Relaxed structures from a DFT study of PH3 adsorbed on hydroxylated α-Al2O3(0001), with 15.3 bridging OH per nm²

They can include metastable forms and reference structures, such as a clean host or a free molecule. Learned potentials proposed many of the starting structures, and made any amorphous part.

A slab (Al49H24O84P), relaxed in r2SCAN+rVV10 with the first 35 atoms held:
158
Lattice="12.5758 0 0 -6.2879 10.891 0 0 0 24" pbc="T T F"
Al 0.001 0 5
Al 8.085 1.556 5
Al 3.594 3.112 5
Al -0.897 4.668 5
Al 7.187 6.224 5
Al 2.696 7.78 5
Al -1.796 9.335 5
O 11.002 0.59 5.137
O 1.299 1.069 5.137
O 3.871 1.453 5.137
O 6.511 2.146 5.137
O 9.383 2.625 5.137
O -0.621 3.009 5.137
O 2.019 3.702 5.137
O 4.892 4.181 5.137
O 7.464 4.565 5.137
O -2.472 5.258 5.137
O 0.401 5.737 5.137
O 2.972 6.121 5.137
O 5.612 6.814 5.137
O -4.091 7.293 5.137
O -1.519 7.677 5.137
O 1.121 8.369 5.137
O 3.994 8.848 5.137
O 6.565 9.233 5.137
O -3.37 9.925 5.137
O -0.498 10.404 5.137
O 2.074 10.789 5.137
Al 5.391 1.038 6.002
Al 0.899 2.594 6.002
Al 8.984 4.149 6.002
Al 4.492 5.705 6.002
Al 0.001 7.261 6.002
Al -4.49 8.817 6.002
Al 3.594 10.373 6.002
Al 2.695 0.52 6.281
Al 10.78 2.075 6.281
Al 6.289 3.631 6.281
Al 1.797 5.187 6.281
Al -2.694 6.742 6.281
Al 5.391 8.299 6.281
Al 0.899 9.854 6.28
O 4.275 0.066 7.281
O 6.789 0.559 7.278
O 9.598 0.933 7.279
O -0.217 1.622 7.28
O 2.297 2.115 7.277
O 5.106 2.489 7.279
O 7.868 3.177 7.281
O 10.381 3.671 7.278
O 0.614 4.045 7.278
O 3.378 4.733 7.28
O 5.891 5.227 7.279
O 8.699 5.601 7.279
O -1.114 6.289 7.281
O 1.399 6.783 7.278
O 4.208 7.156 7.279
O 6.97 7.845 7.281
O -3.092 8.338 7.278
O -0.283 8.712 7.279
O 2.479 9.4 7.281
O 4.993 9.894 7.278
O -4.775 10.268 7.279
Al -1.795 9.334 8.149
Al 0.002 0 8.151
Al 8.086 1.554 8.151
Al 3.594 3.111 8.152
Al -0.897 4.666 8.151
Al 7.187 6.222 8.152
Al 2.697 7.778 8.151
Al 5.386 1.039 8.611
Al 0.896 2.595 8.611
Al 8.98 4.15 8.612
Al 4.489 5.705 8.612
Al -0.001 7.261 8.611
Al -4.494 8.818 8.612
Al 3.592 10.373 8.611
O 8.361 0.121 9.464
O 11.185 0.477 9.468
O 1.111 0.963 9.463
O 3.867 1.677 9.463
O 6.693 2.033 9.47
O 9.196 2.52 9.467
O -0.623 3.233 9.463
O 2.203 3.592 9.464
O 4.705 4.076 9.468
O 7.462 4.789 9.465
O -2.289 5.146 9.468
O 0.213 5.632 9.466
O 2.971 6.344 9.464
O 5.796 6.701 9.469
O 8.299 7.189 9.467
O -1.52 7.9 9.463
O 1.305 8.257 9.468
O 3.807 8.744 9.467
O 6.564 9.456 9.466
O -3.188 9.812 9.47
O -0.682 10.299 9.464
Al 2.692 0.52 10.389
Al 10.781 2.073 10.386
Al 6.288 3.629 10.389
Al 1.798 5.184 10.387
Al -2.694 6.741 10.384
Al 5.391 8.297 10.388
Al 0.901 9.853 10.384
Al 12.555 0.02 10.722
Al 8.063 1.577 10.723
Al 3.569 3.13 10.725
Al -0.921 4.688 10.722
Al 7.164 6.244 10.723
Al 2.673 7.799 10.722
Al -1.815 9.353 10.716
O 6.943 0.442 11.617
H 4.823 0.62 11.619
O 9.605 1.1 11.568
O -0.422 1.543 11.626
O 2.433 2.003 11.593
H 0.334 2.155 11.642
O 5.112 2.651 11.568
O 7.662 3.098 11.63
O -2.045 3.555 11.61
O 0.62 4.214 11.567
O 3.169 4.652 11.63
O 6.04 5.11 11.611
O 8.707 5.77 11.569
O -1.32 6.211 11.628
O 1.548 6.667 11.61
H -0.563 6.821 11.645
O 4.214 7.322 11.568
O 6.764 7.765 11.631
O -2.934 8.224 11.619
O -0.275 8.879 11.567
O 2.273 9.321 11.628
O 5.141 9.779 11.611
H 3.029 9.933 11.648
O -4.769 10.44 11.579
O -2.208 10.883 11.611
H 8.415 3.712 11.651
H 3.923 5.266 11.651
H 7.514 8.382 11.658
H 7.36 0.143 12.429
H -1.646 3.269 12.435
H 6.435 4.823 12.438
H 1.943 6.38 12.436
H -2.511 7.911 12.422
H 5.539 9.496 12.438
H 9.773 1.36 12.473
H 2.735 1.756 12.473
H 5.268 2.907 12.477
H 0.788 4.467 12.474
H 8.871 6.032 12.474
H 4.383 7.58 12.474
H -0.103 9.136 12.472
H -4.619 10.741 12.477
H 5.047 0.439 14.197
H -2.622 9.771 14.217
P 3.669 0.271 14.472
H 3.853 0.126 15.876

A slab (Al49H24O84P), relaxed in r2SCAN+rVV10 with the first 35 atoms held:
158
Lattice="12.5758 0 0 -6.2879 10.891 0 0 0 24" pbc="T T F"
Al 0.001 0 5
Al 8.085 1.556 5
Al 3.594 3.112 5
Al -0.897 4.668 5
Al 7.187 6.224 5
Al 2.696 7.78 5
Al -1.796 9.335 5
O 11.002 0.59 5.137
O 1.299 1.069 5.137
O 3.871 1.453 5.137
O 6.511 2.146 5.137
O 9.383 2.625 5.137
O -0.621 3.009 5.137
O 2.019 3.702 5.137
O 4.892 4.181 5.137
O 7.464 4.565 5.137
O -2.472 5.258 5.137
O 0.401 5.737 5.137
O 2.972 6.121 5.137
O 5.612 6.814 5.137
O -4.091 7.293 5.137
O -1.519 7.677 5.137
O 1.121 8.369 5.137
O 3.994 8.848 5.137
O 6.565 9.233 5.137
O -3.37 9.925 5.137
O -0.498 10.404 5.137
O 2.074 10.789 5.137
Al 5.391 1.038 6.002
Al 0.899 2.594 6.002
Al 8.984 4.149 6.002
Al 4.492 5.705 6.002
Al 0.001 7.261 6.002
Al -4.49 8.817 6.002
Al 3.594 10.373 6.002
Al 2.696 0.519 6.281
Al 10.78 2.075 6.281
Al 6.289 3.631 6.281
Al 1.797 5.187 6.281
Al -2.694 6.742 6.281
Al 5.39 8.298 6.281
Al 0.899 9.854 6.281
O 4.275 0.066 7.281
O 6.789 0.559 7.278
O 9.598 0.932 7.279
O -0.216 1.621 7.281
O 2.297 2.115 7.278
O 5.106 2.489 7.279
O 7.868 3.177 7.28
O 10.382 3.671 7.277
O 0.615 4.045 7.279
O 3.377 4.733 7.281
O 5.89 5.227 7.278
O 8.699 5.601 7.278
O -1.114 6.289 7.28
O 1.399 6.782 7.279
O 4.208 7.156 7.279
O 6.97 7.845 7.281
O -3.092 8.338 7.278
O -0.283 8.712 7.279
O 2.479 9.4 7.281
O 4.992 9.894 7.278
O -4.774 10.268 7.278
Al -6.287 10.89 8.149
Al 8.086 1.555 8.151
Al 3.595 3.11 8.151
Al -0.898 4.667 8.152
Al 7.188 6.222 8.151
Al 2.696 7.778 8.151
Al -1.794 9.334 8.151
Al 5.388 1.038 8.611
Al 0.895 2.595 8.611
Al 8.981 4.15 8.611
Al 4.489 5.706 8.612
Al -0.002 7.261 8.612
Al -4.493 8.817 8.611
Al 3.59 10.374 8.612
O 8.361 0.12 9.466
O 11.184 0.477 9.47
O 1.114 0.964 9.464
O 3.869 1.677 9.464
O 6.694 2.033 9.467
O 9.195 2.519 9.462
O -0.624 3.233 9.463
O 2.202 3.589 9.47
O 4.705 4.076 9.466
O 7.461 4.789 9.463
O -2.288 5.148 9.464
O 0.214 5.632 9.468
O 2.97 6.344 9.465
O 5.795 6.702 9.468
O 8.298 7.188 9.466
O -1.521 7.9 9.464
O 1.305 8.257 9.469
O 3.807 8.745 9.467
O 6.564 9.456 9.462
O -3.186 9.813 9.468
O -0.684 10.3 9.467
Al 2.698 0.518 10.384
Al 10.776 2.075 10.389
Al 6.29 3.629 10.386
Al 1.797 5.185 10.389
Al -2.694 6.74 10.386
Al 5.39 8.297 10.384
Al 0.9 9.853 10.388
Al 12.557 0.018 10.716
Al 8.063 1.575 10.722
Al 3.572 3.133 10.723
Al -0.923 4.685 10.724
Al 7.164 6.244 10.722
Al 2.673 7.8 10.723
Al -1.818 9.355 10.722
O 6.938 0.443 11.611
H 4.825 0.598 11.648
O 9.604 1.105 11.578
O -0.412 1.547 11.611
O 2.451 1.997 11.616
H 0.332 2.175 11.619
O 5.113 2.655 11.568
O 7.662 3.098 11.625
O 10.518 3.559 11.593
H 8.418 3.711 11.642
O 0.62 4.208 11.569
O 3.17 4.654 11.63
O 6.04 5.111 11.61
O 8.705 5.769 11.567
O -1.322 6.208 11.629
O 1.549 6.666 11.611
O 4.215 7.325 11.568
O 6.764 7.767 11.628
O -2.943 8.223 11.61
H 7.521 8.377 11.646
O -0.277 8.878 11.568
O 2.272 9.321 11.63
O 5.15 9.78 11.618
O -4.767 10.435 11.568
O -2.218 10.877 11.628
H 3.924 5.268 11.651
H -0.569 6.822 11.651
H 3.023 9.938 11.659
H 7.334 0.161 12.438
H 2.866 1.701 12.43
H 6.438 4.824 12.435
H 1.945 6.38 12.438
H -2.549 7.936 12.436
H 5.572 9.467 12.422
H 9.754 1.404 12.477
H 5.283 2.914 12.473
H -1.756 3.31 12.472
H 0.776 4.468 12.476
H 8.874 6.021 12.474
H 4.379 7.587 12.474
H -0.109 9.136 12.474
H -4.596 10.694 12.473
H 11.818 0.43 14.222
H 0.551 2.048 14.192
P -0.816 1.82 14.473
H -0.619 1.687 15.877

A slab (Al49H24O84P), relaxed in r2SCAN+rVV10 with the first 35 atoms held:
158
Lattice="12.5758 0 0 -6.2879 10.891 0 0 0 24" pbc="T T F"
Al 0.001 0 5
Al 8.085 1.556 5
Al 3.594 3.112 5
Al -0.897 4.668 5
Al 7.187 6.224 5
Al 2.696 7.78 5
Al -1.796 9.335 5
O 11.002 0.59 5.137
O 1.299 1.069 5.137
O 3.871 1.453 5.137
O 6.511 2.146 5.137
O 9.383 2.625 5.137
O -0.621 3.009 5.137
O 2.019 3.702 5.137
O 4.892 4.181 5.137
O 7.464 4.565 5.137
O -2.472 5.258 5.137
O 0.401 5.737 5.137
O 2.972 6.121 5.137
O 5.612 6.814 5.137
O -4.091 7.293 5.137
O -1.519 7.677 5.137
O 1.121 8.369 5.137
O 3.994 8.848 5.137
O 6.565 9.233 5.137
O -3.37 9.925 5.137
O -0.498 10.404 5.137
O 2.074 10.789 5.137
Al 5.391 1.038 6.002
Al 0.899 2.594 6.002
Al 8.984 4.149 6.002
Al 4.492 5.705 6.002
Al 0.001 7.261 6.002
Al -4.49 8.817 6.002
Al 3.594 10.373 6.002
Al 2.696 0.519 6.281
Al 10.78 2.075 6.281
Al 6.289 3.631 6.28
Al 1.797 5.187 6.281
Al -2.694 6.743 6.281
Al 5.39 8.299 6.281
Al 0.899 9.854 6.28
O 4.275 0.066 7.281
O 6.788 0.56 7.278
O 9.598 0.933 7.278
O -0.216 1.621 7.281
O 2.298 2.115 7.278
O 5.106 2.489 7.279
O 7.868 3.177 7.28
O 10.382 3.671 7.278
O 0.615 4.045 7.279
O 3.377 4.733 7.28
O 5.891 5.227 7.278
O 8.699 5.601 7.279
O -1.114 6.289 7.281
O 1.399 6.782 7.278
O 4.208 7.156 7.279
O 6.97 7.845 7.281
O -3.092 8.338 7.278
O -0.283 8.712 7.279
O 2.479 9.4 7.28
O 4.992 9.894 7.278
O -4.774 10.268 7.279
Al 8.087 1.555 8.148
Al 3.594 3.111 8.15
Al -0.897 4.666 8.152
Al 7.188 6.223 8.15
Al 2.696 7.778 8.151
Al -1.795 9.334 8.151
Al -6.287 10.89 8.151
Al 5.387 1.038 8.611
Al 0.894 2.594 8.613
Al 8.981 4.149 8.611
Al 4.489 5.707 8.611
Al -0.002 7.261 8.612
Al -4.494 8.819 8.612
Al 3.591 10.373 8.611
O 8.358 0.119 9.459
O 11.186 0.478 9.467
O 1.113 0.965 9.466
O 3.87 1.677 9.465
O 6.692 2.033 9.47
O 9.196 2.519 9.462
O -0.624 3.232 9.464
O 2.203 3.59 9.467
O 4.706 4.077 9.466
O 7.462 4.789 9.464
O -2.289 5.146 9.469
O 0.213 5.632 9.467
O 2.97 6.344 9.464
O 5.796 6.702 9.468
O 8.299 7.188 9.466
O -1.52 7.901 9.464
O 1.304 8.257 9.468
O 3.807 8.743 9.466
O 6.564 9.456 9.464
O -3.186 9.813 9.469
O -0.684 10.3 9.467
Al 2.696 0.518 10.388
Al 10.779 2.071 10.393
Al 6.288 3.63 10.384
Al 1.797 5.186 10.388
Al -2.692 6.741 10.386
Al 5.391 8.298 10.388
Al 0.899 9.853 10.386
Al 12.554 0.022 10.722
Al 8.066 1.571 10.715
Al 3.571 3.132 10.72
Al -0.921 4.685 10.725
Al 7.165 6.246 10.721
Al 2.673 7.8 10.722
Al -1.818 9.357 10.723
O 6.943 0.445 11.616
O 9.603 1.1 11.565
O -0.422 1.542 11.627
O 2.448 2 11.61
H 0.329 2.16 11.65
O 5.112 2.661 11.576
O 7.671 3.102 11.619
O -2.051 3.556 11.606
H 8.428 3.715 11.618
O 0.622 4.21 11.567
O 3.171 4.653 11.628
O 6.041 5.111 11.611
H 3.921 5.272 11.647
O 8.704 5.768 11.573
O -1.321 6.208 11.629
O 1.548 6.667 11.61
O 4.214 7.322 11.568
O 6.763 7.765 11.629
O -2.941 8.222 11.612
O -0.277 8.881 11.569
O 2.273 9.322 11.627
O 5.14 9.779 11.606
H 3.025 9.939 11.649
O -4.769 10.434 11.568
O -2.219 10.877 11.63
H 4.822 0.601 11.656
H -0.567 6.822 11.651
H 7.514 8.383 11.652
H 7.362 0.151 12.429
H 2.845 1.714 12.436
H -1.694 3.266 12.448
H 6.441 4.833 12.438
H 1.941 6.383 12.438
H -2.537 7.937 12.435
H 5.525 9.503 12.441
H 9.728 1.357 12.481
H 5.248 2.97 12.472
H 0.789 4.46 12.475
H 8.868 6.052 12.472
H 4.38 7.584 12.473
H -0.111 9.149 12.472
H -4.605 10.697 12.474
H 6.971 2.256 14.314
H 8.176 3.952 14.296
P 8.337 2.564 14.52
H 8.202 2.677 15.932

A slab (Al49H24O84P), relaxed in r2SCAN+rVV10 with the first 35 atoms held:
158
Lattice="12.5758 0 0 -6.2879 10.891 0 0 0 24" pbc="T T F"
Al 0.001 0 5
Al 8.085 1.556 5
Al 3.594 3.112 5
Al -0.897 4.668 5
Al 7.187 6.224 5
Al 2.696 7.78 5
Al -1.796 9.335 5
O 11.002 0.59 5.137
O 1.299 1.069 5.137
O 3.871 1.453 5.137
O 6.511 2.146 5.137
O 9.383 2.625 5.137
O -0.621 3.009 5.137
O 2.019 3.702 5.137
O 4.892 4.181 5.137
O 7.464 4.565 5.137
O -2.472 5.258 5.137
O 0.401 5.737 5.137
O 2.972 6.121 5.137
O 5.612 6.814 5.137
O -4.091 7.293 5.137
O -1.519 7.677 5.137
O 1.121 8.369 5.137
O 3.994 8.848 5.137
O 6.565 9.233 5.137
O -3.37 9.925 5.137
O -0.498 10.404 5.137
O 2.074 10.789 5.137
Al 5.391 1.038 6.002
Al 0.899 2.594 6.002
Al 8.984 4.149 6.002
Al 4.492 5.705 6.002
Al 0.001 7.261 6.002
Al -4.49 8.817 6.002
Al 3.594 10.373 6.002
Al 2.696 0.519 6.28
Al 10.78 2.075 6.281
Al 6.289 3.631 6.281
Al 1.797 5.187 6.281
Al -2.694 6.742 6.281
Al 5.39 8.299 6.281
Al 0.899 9.854 6.281
O 4.274 0.066 7.28
O 6.789 0.559 7.278
O 9.598 0.933 7.279
O -0.216 1.622 7.281
O 2.298 2.115 7.278
O 5.106 2.489 7.279
O 7.868 3.177 7.281
O 10.382 3.671 7.278
O 0.615 4.045 7.279
O 3.377 4.733 7.281
O 5.891 5.227 7.278
O 8.7 5.601 7.279
O -1.114 6.288 7.28
O 1.399 6.782 7.278
O 4.208 7.156 7.279
O 6.97 7.845 7.281
O -3.093 8.339 7.278
O -0.283 8.712 7.278
O 2.479 9.401 7.28
O 4.992 9.894 7.278
O -4.775 10.268 7.279
Al -1.794 9.334 8.149
Al 0.001 -0.001 8.15
Al 8.086 1.554 8.153
Al 3.595 3.111 8.151
Al -0.897 4.667 8.151
Al 7.188 6.222 8.151
Al 2.696 7.778 8.152
Al 5.388 1.038 8.611
Al 0.896 2.595 8.611
Al 8.98 4.149 8.612
Al 4.489 5.707 8.612
Al -0.002 7.261 8.611
Al -4.494 8.817 8.611
Al 3.589 10.373 8.613
O 8.358 0.121 9.464
O 11.186 0.478 9.468
O 1.112 0.965 9.466
O 3.869 1.677 9.464
O 6.693 2.034 9.469
O 9.196 2.52 9.467
O -0.623 3.232 9.464
O 2.203 3.59 9.469
O 4.706 4.077 9.467
O 7.462 4.789 9.464
O -2.289 5.145 9.468
O 0.214 5.631 9.466
O 2.971 6.344 9.464
O 5.796 6.702 9.469
O 8.298 7.189 9.467
O -1.523 7.898 9.46
O 1.305 8.257 9.467
O 3.808 8.744 9.466
O 6.565 9.457 9.465
O -3.189 9.812 9.47
O -0.685 10.298 9.462
Al 2.695 0.518 10.384
Al 10.78 2.074 10.387
Al 6.29 3.629 10.386
Al 1.798 5.186 10.388
Al -2.694 6.741 10.386
Al 5.391 8.297 10.388
Al 0.898 9.85 10.393
Al 12.553 0.02 10.72
Al 8.062 1.573 10.725
Al 3.571 3.134 10.721
Al -0.92 4.688 10.723
Al 7.164 6.244 10.723
Al 2.673 7.801 10.723
Al -1.815 9.351 10.716
O 6.931 0.445 11.605
H 4.835 0.604 11.619
O 9.605 1.098 11.567
O -0.422 1.541 11.628
O 2.449 1.999 11.611
H 0.328 2.16 11.648
O 5.111 2.657 11.573
O 7.662 3.096 11.629
O -2.046 3.555 11.61
O 0.621 4.21 11.568
O 3.17 4.653 11.629
O 6.042 5.11 11.612
O 8.706 5.769 11.569
O -1.32 6.21 11.627
O 1.546 6.667 11.606
H -0.568 6.826 11.649
O 4.214 7.323 11.568
O 6.764 7.765 11.63
O -2.937 8.224 11.616
O -0.277 8.879 11.565
O 2.273 9.321 11.627
O 5.143 9.779 11.61
H 3.024 9.939 11.649
O -4.768 10.44 11.576
O -2.209 10.882 11.618
H 8.416 3.709 11.65
H 3.92 5.271 11.652
H 7.517 8.379 11.656
H 7.288 0.156 12.448
H 2.85 1.718 12.437
H -1.653 3.27 12.438
H 6.446 4.825 12.435
H 1.93 6.392 12.442
H -2.519 7.928 12.429
H 5.54 9.493 12.437
H 9.773 1.346 12.475
H 5.274 2.942 12.471
H 0.788 4.47 12.473
H 8.873 6.034 12.473
H 4.379 7.584 12.474
H -0.15 9.136 12.481
H -4.631 10.746 12.472
H 4.572 0.833 14.307
H -2.89 10.008 14.302
P -1.53 10.337 14.517
H -1.671 10.432 15.93
